Relaxed crystal structures

K17Be4As8 (R-3m), no spin, relaxed in HSE06+D3:
{"group": "R-3m", "cell": {"a": 11.187, "c": 25.24}, "sites": [["K", "6c", 0, 0, 0.2084], ["K", "18h", 0.508, 0.492, 0.2109], ["K", "6c", 0, 0, 0.3596], ["K", "18h", 0.5005, 0.4995, 0.3773], ["Be", "3a", 0, 0, 0], ["Be", "9e", 0.5, 0, 0], ["As", "6c", 0, 0, 0.081], ["As", "18h", 0.4932, 0.5068, 0.0816], ["K", "3b", 0, 0, 0.5]]}
